Relaxed surfaces of MoTi3B4 (Amm2)

Miller indices refer to the conventional cell with roughly a = 6.1 Å, b = 3.2 Å, c = 8.4 Å. A slab's termination, or an adsorbate's site, needn't be the most stable one. Unless it was free, the lattice is the bulk crystal's, which may come from another functional.

A (211) slab (20 B, 5 Mo and 15 Ti atoms), relaxed in r2SCAN with the first 16 atoms held:
40
Lattice="4.5339 0 0 -2.2546 8.5603 0 0 0 24.0864" pbc="T T F"
Ti 2.232 3.626 10.126
Ti -1.162 7.897 10.116
B 2.354 1.297 10.308
B -1.007 5.568 10.317
B 3.29 2.132 11.63
B -0.104 6.413 11.631
Ti 0.023 4.087 11.818
Mo 1.139 8.373 11.812
Ti 1.092 1.515 12.266
Ti 2.232 5.786 12.256
B -1.04 7.746 12.448
B 2.387 3.457 12.457
B 2.15 0.021 13.77
B 3.29 4.302 13.771
Ti 3.417 1.976 13.958
Mo -0.001 6.262 13.952
B -0.054 2.048 7.465
B 1.085 6.287 7.459
Ti 2.258 8.294 7.521
Mo 1.107 4.037 7.668
Ti 2.229 1.459 7.991
Ti -1.151 5.715 7.991
B 3.509 3.386 8.109
B 0.146 7.65 8.132
B -0.097 4.226 9.518
B 1.04 8.518 9.477
Mo 0.016 1.899 9.705
Ti 1.172 6.199 9.705
Ti 1.09 3.674 14.374
Ti 2.223 7.97 14.387
B 1.255 1.351 14.599
B 2.362 5.637 14.583
B 2.146 2.209 15.982
Mo 3.434 4.159 15.985
B -1.254 6.472 15.964
Ti 0.027 8.409 16.104
Ti 0 1.569 16.535
Ti 1.138 5.823 16.533
B 1.21 3.561 16.611
B 2.363 7.826 16.621

A (001) slab (12 B, 3 Mo and 9 Ti atoms), relaxed in r2SCAN with the first 8 atoms held:
24
Lattice="3.2147 0 0 0 6.0939 0 0 0 25.6651" pbc="T T F"
Ti 1.607 1.53 11.589
Ti 1.607 4.564 11.589
B 0 0 12.329
B 0 3.047 12.365
B 0 1.523 13.33
B 0 4.571 13.33
Mo 1.607 0 14.05
Ti 1.607 3.047 14.076
Ti 0 1.528 7.409
Ti 0 4.566 7.409
B 1.607 0 8.124
B 1.607 3.047 8.138
B 1.607 1.524 9.077
B 1.607 4.57 9.077
Mo 0 0 9.801
Ti 0 3.047 9.804
Ti 0 1.54 15.841
Ti 0 4.554 15.841
B 1.607 0 16.522
B 1.607 3.047 16.642
B 1.607 1.518 17.561
B 1.607 4.576 17.561
Mo 0 0 18.12
Ti 0 3.047 18.314

A (213) slab (24 B, 6 Mo and 18 Ti atoms), relaxed in r2SCAN with the first 16 atoms held:
48
Lattice="6.4207 0 0 -1.592 7.4268 0 0 0 24.0733" pbc="T T F"
Ti 2.363 1.936 10.841
Ti 4.778 5.639 10.833
B 4.72 1.79 11.038
B 0.713 5.504 11.039
B 4.083 3.455 11.315
B 0.053 7.183 11.293
Ti -0.001 3.327 11.498
Mo 2.396 7.051 11.483
Ti -0.051 0.723 12.582
Ti 2.363 4.425 12.575
B 2.306 0.576 12.78
B 4.72 4.291 12.781
B 4.059 5.97 13.035
B 1.668 2.241 13.057
Ti 4.005 2.113 13.24
Mo -0.018 5.838 13.224
Ti 4.793 0.638 7.412
Ti 0.891 4.304 7.424
B 0.712 0.496 7.7
B 3.136 4.159 7.706
B 0.138 2.114 7.865
B 2.562 5.804 7.867
Ti 4.792 5.781 8
Mo 2.366 2.072 8.146
Ti 4.779 3.122 9.021
Ti 0.792 6.827 9.011
B 0.713 2.99 9.338
B 3.147 6.706 9.304
B 4.067 0.961 9.527
B 0.077 4.666 9.533
Mo -0.018 0.815 9.805
Ti 2.413 4.54 9.812
Ti -0.045 3.216 14.261
Ti 2.37 6.963 14.27
B 2.314 3.087 14.526
B 4.726 6.797 14.563
B 1.644 4.781 14.704
B 5.662 1.036 14.805
Mo 4.006 4.643 15.029
Ti 1.586 0.944 15.1
Ti 3.963 2.004 16.042
Ti -0.004 5.688 15.988
B -0.211 1.955 16.242
B 2.254 5.618 16.18
B 5.641 3.575 16.391
B 1.704 7.242 16.386
Mo 1.457 3.459 16.536
Ti 3.937 7.112 16.687

A (013) slab (20 B, 5 Mo and 15 Ti atoms), relaxed in r2SCAN with the first 12 atoms held:
40
Lattice="6.0939 0 0 0 6.4207 0 0 0 23.9419" pbc="T T F"
B 1.523 5.707 10.224
B 4.571 5.707 10.224
B 3.047 2.338 11.622
B 0 2.362 11.595
Mo 0 0.018 11.826
Ti 3.047 0.001 11.845
Ti 1.53 4.057 12.101
Ti 4.564 4.057 12.101
B 1.523 1.701 12.347
B 4.571 1.701 12.347
B 0 4.776 13.718
B 3.047 4.752 13.745
Ti 3.047 1.687 7.483
B 0 3.921 7.544
B 3.047 3.939 7.544
Mo 0 1.605 7.804
Ti 1.511 5.626 7.835
Ti 4.583 5.626 7.835
B 1.513 3.303 8.059
B 4.581 3.303 8.059
B 0 6.349 9.478
B 3.047 6.349 9.475
Mo 0 4.036 9.787
Ti 3.047 4.024 9.756
Ti 1.526 1.642 9.938
Ti 4.568 1.642 9.938
Mo 0 2.42 13.972
Ti 3.047 2.405 14.004
Ti 1.525 0.049 14.171
Ti 4.569 0.049 14.171
B 1.531 4.107 14.461
B 4.563 4.107 14.461
B 3.047 0.721 15.948
B 0 0.771 15.943
Mo 0 4.864 15.983
Ti 3.047 4.844 16.12
Ti 1.499 2.459 16.335
Ti 4.595 2.459 16.335
B 1.5 0.091 16.425
B 4.594 0.091 16.425

A (100) slab (12 B, 3 Mo and 9 Ti atoms), relaxed in r2SCAN with the first 12 atoms held:
24
Lattice="3.2147 0 0 1.6074 4.2394 0 0 0 31.4649" pbc="T T F"
B 1.607 0.498 11.92
Ti 1.607 2.996 11.927
Ti 3.215 1.243 13.444
B 3.215 3.772 13.444
B 1.607 0.498 14.968
Ti 1.607 2.996 14.961
Mo 3.215 1.218 16.491
B 3.215 3.736 16.491
B 1.607 0.498 18.014
Ti 1.607 2.996 18.021
Ti 3.215 1.243 19.538
B 3.215 3.772 19.538
Ti 3.215 1.159 7.302
B 3.215 3.817 7.438
Ti 1.607 2.998 8.83
B 1.607 0.542 8.875
Mo 3.215 1.225 10.39
B 3.215 3.737 10.403
B 1.607 0.492 21.059
Ti 1.607 2.996 21.067
Mo 3.215 1.231 22.646
B 3.215 3.688 22.568
B 1.607 0.441 24.017
Ti 1.607 3.049 24.119

A (106) slab (32 B, 8 Mo and 24 Ti atoms), relaxed in r2SCAN with the first 26 atoms held:
64
Lattice="3.2147 0 0 1.6074 18.7669 0 0 0 27.101" pbc="T T F"
Ti 1.607 1.102 11.48
Ti 1.607 12.059 11.491
B 3.215 7.439 11.797
B 3.215 2.759 11.855
Mo 1.607 9.085 12.155
Ti 3.215 16.913 12.165
B 3.215 4.469 12.486
B 1.607 18.566 12.578
Ti 1.607 6.122 12.868
Ti 3.215 13.932 12.856
B 3.215 1.502 13.174
B 1.607 15.59 13.232
Mo 1.607 3.148 13.531
Ti 3.215 10.977 13.542
B 1.607 17.299 13.863
B 1.607 12.63 13.955
Ti 1.607 0.186 14.245
Ti 3.215 7.996 14.233
B 1.607 9.654 14.608
B 1.607 14.333 14.55
Ti 3.215 5.04 14.918
Mo 3.215 15.979 14.908
B 1.607 11.363 15.239
B 1.607 6.693 15.331
Ti 3.215 2.059 15.61
Ti 3.215 13.016 15.621
Ti 3.215 0.17 7.446
B 1.607 1.675 7.936
Ti 1.607 15.936 8.117
B 3.215 17.571 8.498
Ti 1.607 12.963 8.8
B 1.607 0.441 9.155
B 3.215 14.609 9.15
Mo 3.215 2.049 9.386
Ti 1.607 10.031 9.485
B 3.215 16.291 9.739
B 3.215 11.666 9.861
Ti 1.607 17.936 10.13
Ti 1.607 7.049 10.175
B 3.215 13.353 10.423
B 3.215 8.703 10.525
Ti 1.607 4.11 10.793
Mo 1.607 14.994 10.788
B 3.215 10.402 11.111
B 3.215 5.761 11.246
B 1.607 3.711 15.934
B 1.607 8.376 15.892
Mo 3.215 10.026 16.231
Ti 1.607 17.907 16.293
B 1.607 5.423 16.59
B 1.607 0.789 16.733
Ti 3.215 7.075 16.974
Ti 1.607 14.924 16.957
B 1.607 2.474 17.283
B 3.215 16.58 17.292
Mo 3.215 4.069 17.486
Ti 1.607 11.914 17.754
B 3.215 13.651 17.997
B 3.215 18.285 17.969
Ti 3.215 1.17 18.361
B 3.215 15.322 18.6
Mo 1.607 16.948 18.846
B 3.215 12.525 19.279
Ti 1.607 13.978 19.701

A (215) slab (32 B, 8 Mo and 24 Ti atoms), relaxed in r2SCAN with the first 24 atoms held:
64
Lattice="7.5955 0 0 -3.5286 8.1254 0 0 0 25.4228" pbc="T T F"
B -1.441 3.815 10.752
B -3.206 7.878 10.753
Mo -0.157 1.958 11.324
Ti -1.907 6.027 11.344
Ti 2.403 3.195 11.387
Ti 0.628 7.263 11.393
B 3.713 1.354 12.005
B 1.929 5.408 11.977
B 5.474 0.976 12.098
B 3.709 5.039 12.099
Ti 1.723 0.355 12.733
Ti 5.008 3.188 12.69
Ti -0.052 4.423 12.739
Mo 3.229 7.245 12.67
B 1.248 2.569 13.323
B 3.029 2.2 13.444
B 1.266 6.262 13.444
B -0.496 6.64 13.351
Ti 4.328 0.349 14.036
Mo 2.549 4.405 14.015
Ti 6.863 1.584 14.084
Ti 5.11 5.642 14.078
B -1.176 3.801 14.697
B -2.96 7.855 14.669
Ti 0.392 3.624 7.494
Ti -1.359 7.662 7.512
B 1.731 1.726 7.977
B -0.031 5.828 7.976
B 3.422 1.298 8.175
B 1.636 5.389 8.175
Ti 2.914 3.545 8.605
Ti -0.25 0.75 8.712
Ti -1.988 4.846 8.729
Mo 1.108 7.596 8.733
B -0.71 2.994 9.342
B 1.025 2.585 9.436
B -2.459 7.056 9.366
B -0.738 6.646 9.482
Ti 4.853 1.96 9.967
Ti 3.114 6.032 9.959
Ti 2.287 0.749 10.053
Mo 0.528 4.78 10.057
B 6.143 0.118 10.605
B 4.395 4.184 10.63
B 0.588 3.431 14.829
B -1.169 7.504 14.806
Mo 1.872 1.584 15.432
Ti 4.44 2.791 15.353
Ti 2.645 6.88 15.363
Ti 0.091 5.648 15.493
B 3.924 5.002 15.905
B 5.722 0.944 16.016
B -0.14 0.568 16.085
B -1.924 4.624 16.066
Mo -2.455 6.819 16.607
Ti -0.659 2.786 16.746
Ti 2.08 4.039 16.762
Ti 0.23 8.084 16.778
B 3.305 2.198 17.246
B 1.607 6.288 17.274
B 3.257 5.847 17.423
B 4.974 1.757 17.45
Mo 4.558 3.944 17.807
Ti 2.869 8.032 17.945

A (111) slab (16 B, 4 Mo and 12 Ti atoms), relaxed in r2SCAN with the first 12 atoms held:
32
Lattice="4.5339 0 0 1.1397 6.795 0 0 0 25.3637" pbc="T T F"
B 2.387 0.811 10.85
Ti 2.232 5.703 11.28
Mo 4.533 3.945 11.386
B 3.29 2.027 11.831
B 2.354 3.549 12.186
Ti 1.092 1.628 12.622
Ti 4.557 6.673 12.742
B 3.29 4.758 13.178
B 2.387 6.277 13.546
Ti 1.092 4.373 13.976
Mo 3.393 2.615 14.081
B 2.15 0.697 14.527
Ti 1.16 2.529 7.463
B 4.575 0.608 7.917
B 3.627 2.062 8.193
Ti 2.292 0.265 8.582
Mo 1.142 5.314 8.795
B 4.434 3.382 9.074
B 3.521 4.905 9.439
Ti 2.241 2.956 9.91
Ti 4.585 1.229 10.101
B 4.438 6.091 10.506
B 1.216 2.217 14.87
Ti 4.472 0.298 15.255
Ti 3.418 5.338 15.459
B 2.134 3.399 15.927
B 1.258 4.938 16.334
Ti 4.494 3.006 16.63
Mo 2.268 1.237 16.696
B 2.048 6.265 17.178
B 4.542 0.911 17.459
Ti 4.458 5.896 17.891

A (104) slab (24 B, 6 Mo and 18 Ti atoms), relaxed in r2SCAN with the first 18 atoms held:
48
Lattice="3.2147 0 0 1.6074 12.9041 0 0 0 26.5317" pbc="T T F"
Mo 1.607 10.334 11.173
Ti 1.607 2.325 11.354
B 3.215 4.013 11.55
B 3.215 5.78 11.995
Ti 1.607 7.465 12.199
Ti 3.215 12.364 12.351
B 3.215 1.147 12.585
B 3.215 2.904 12.996
Mo 1.607 4.578 13.175
Ti 3.215 9.473 13.356
B 1.607 11.162 13.552
B 3.215 0.024 13.997
Ti 1.607 1.709 14.201
Ti 3.215 6.608 14.353
B 1.607 8.295 14.587
B 1.607 10.052 14.998
Mo 3.215 11.727 15.178
Ti 3.215 3.718 15.358
Ti 3.215 1.014 7.437
B 1.607 2.617 7.67
Ti 3.215 5.928 8.121
B 1.607 4.361 8.167
Ti 1.607 10.99 8.409
B 3.215 12.663 8.61
B 1.607 1.47 9.054
Mo 3.215 3.181 9.139
Ti 1.607 8.091 9.352
B 3.215 9.796 9.602
B 3.215 11.535 10
Ti 3.215 0.303 10.197
Ti 1.607 5.243 10.363
B 3.215 6.905 10.541
B 3.215 8.649 10.972
B 1.607 5.409 15.57
B 1.607 7.172 16.03
Ti 3.215 8.829 16.221
Ti 3.215 0.871 16.344
B 1.607 2.561 16.613
B 1.607 4.289 16.979
Mo 3.215 5.981 17.16
Ti 1.607 10.866 17.393
B 3.215 12.573 17.467
B 1.607 1.401 17.96
Ti 3.215 3.091 18.187
Ti 1.607 8.022 18.374
B 3.215 9.688 18.39
B 3.215 11.411 18.899
Mo 3.215 0.109 19.013

A (115) slab (32 B, 8 Mo and 24 Ti atoms), relaxed in r2SCAN with the first 24 atoms held:
64
Lattice="6.8899 0 0 3.14 8.2766 0 0 0 26.6426" pbc="T T F"
B 3.14 2.02 11.261
Ti 4.335 6.96 11.304
Ti 3.743 4.233 11.719
B 1.793 0.897 11.756
B 5.835 3.222 12.02
Mo 7.03 8.194 12.01
Ti 6.427 5.449 12.444
B 4.487 2.117 12.484
B 8.53 4.462 12.717
Ti 6.585 1.125 12.761
B 7.183 3.339 13.213
Ti 9.133 6.675 13.176
Mo 2.39 2.359 13.467
B 4.335 5.664 13.476
B 2.987 4.559 13.941
Ti 4.927 7.891 13.901
Ti 5.085 3.567 14.217
B 7.03 6.904 14.174
Ti 4.493 0.84 14.632
B 5.683 5.781 14.669
Mo 7.78 4.801 14.923
B 9.725 8.106 14.933
Ti 7.177 2.056 15.357
B 8.377 7.001 15.397
Ti 4.519 5.157 7.512
B 6.479 4.219 7.804
Ti 7.159 6.355 8.132
Ti 7.35 2.206 8.347
B 5.227 3.151 8.287
B 2.409 5.381 8.396
B 7.933 4.314 8.796
Ti 2.993 7.574 8.847
Mo 3.135 3.381 9.16
B 5.084 6.592 9.16
Ti 2.534 0.566 9.527
B 3.733 5.526 9.628
Ti 5.852 4.555 9.935
B 7.775 7.803 9.855
Ti 5.216 1.783 10.182
B 6.437 6.74 10.311
B 0.44 0.785 10.533
Mo 8.52 5.761 10.58
Ti 7.933 3.002 10.978
B 9.128 7.962 11.022
B 2.391 1.066 15.621
Ti 3.575 6.02 15.698
Ti 3.011 3.287 16.066
B 4.185 8.211 16.135
B 5.069 2.253 16.399
Mo 6.291 7.223 16.446
Ti 5.657 4.463 16.704
B 3.726 1.183 16.809
B 7.77 3.525 16.999
Ti 5.854 0.178 17.164
B 6.423 2.406 17.527
Ti 8.358 5.668 17.556
Mo 1.642 1.479 17.733
B 3.576 4.715 17.909
Ti 4.253 6.93 18.235
B 2.21 3.623 18.254
B 6.275 5.862 18.4
Ti 4.342 2.656 18.559
B 5.01 4.821 18.869
Mo 6.933 3.848 19.059

A (015) slab (28 B, 7 Mo and 21 Ti atoms), relaxed in r2SCAN with the first 24 atoms held:
56
Lattice="6.0939 0 0 0 9.0864 0 0 0 24.5844" pbc="T T F"
B 0 3.943 10.35
B 3.047 3.927 10.381
Ti 1.53 5.71 10.445
Ti 4.564 5.71 10.445
Mo 0 1.719 11.122
Ti 3.047 1.707 11.144
B 1.523 3.477 11.235
B 4.571 3.477 11.235
B 0 6.787 11.85
B 3.047 6.77 11.881
Ti 1.53 8.554 11.945
Ti 4.564 8.554 11.945
Mo 0 4.562 12.622
Ti 3.047 4.55 12.644
B 1.523 6.32 12.735
B 4.571 6.32 12.735
B 0 0.544 13.35
B 3.047 0.527 13.381
Ti 1.53 2.311 13.445
Ti 4.564 2.311 13.445
Mo 0 7.406 14.121
Ti 3.047 7.394 14.144
B 1.523 0.077 14.235
B 4.571 0.077 14.235
Ti 1.532 0.003 7.506
Ti 4.562 0.003 7.506
B 0 7.415 7.51
B 3.047 7.421 7.522
Ti 3.047 5.204 8.018
B 1.511 6.907 8.155
B 4.583 6.907 8.155
Mo 0 5.213 8.349
B 0 1.065 8.903
B 3.047 1.076 8.915
Ti 1.518 2.873 8.955
Ti 4.576 2.873 8.955
B 1.522 0.637 9.733
B 4.572 0.637 9.733
Mo 0 8.007 9.709
Ti 3.047 7.968 9.682
B 0 3.403 14.832
B 3.047 3.382 14.914
Ti 1.523 5.148 14.897
Ti 4.571 5.148 14.897
Mo 0 1.15 15.548
Ti 3.047 1.152 15.664
B 1.523 2.929 15.72
B 4.571 2.929 15.72
Ti 1.521 7.984 16.411
Ti 4.573 7.984 16.411
B 3.047 6.209 16.466
B 0 6.262 16.463
Mo 0 4.104 16.986
Ti 3.047 4.019 17.13
B 1.506 5.72 17.093
B 4.587 5.72 17.093

A (113) slab (24 B, 6 Mo and 18 Ti atoms), relaxed in r2SCAN with the first 16 atoms held:
48
Lattice="6.4207 0 0 2.4143 6.453 0 0 0 25.9643" pbc="T T F"
Ti 2.363 4.714 11.359
B 4.083 6.304 11.406
B 4.72 4.626 11.589
Ti 6.419 6.231 11.617
Ti 6.37 1.126 12.357
B 1.645 2.737 12.383
B 2.306 1.052 12.592
Mo 3.988 2.661 12.601
Ti 6.37 4.016 13.363
B 8.089 5.606 13.41
B 2.306 3.928 13.593
Ti 4.005 5.532 13.621
Ti 3.955 0.428 14.361
B 5.651 2.039 14.387
B 6.312 0.354 14.596
Mo 1.574 1.963 14.605
Ti 7.281 6.104 7.445
B 6.508 1.126 7.555
Ti 2.33 1.225 7.622
B 3.128 6.009 7.773
Ti 4.803 2.504 8.295
B 6.575 4.123 8.447
B 7.13 2.447 8.551
Mo 2.361 4.073 8.673
Ti 4.779 5.381 9.284
B 4.062 0.553 9.373
B 7.13 5.333 9.631
Ti 6.399 0.495 9.699
Ti 2.361 1.83 10.352
B 4.069 3.439 10.36
B 4.699 1.764 10.569
Mo 6.399 3.341 10.609
Ti 3.958 3.334 15.363
B 5.692 4.889 15.433
B 6.315 3.222 15.607
Ti 8.015 4.827 15.649
B 3.233 1.351 16.328
Ti 3.978 6.183 16.26
B 6.322 6.107 16.594
Mo 5.598 1.275 16.673
Ti 1.576 2.594 17.357
B 3.84 2.516 17.524
B 3.276 4.219 17.469
Ti 5.561 4.164 17.691
B 0.851 0.637 18.242
Ti 7.995 5.538 18.317
Mo 3.095 0.527 18.435
B 3.878 5.525 18.441
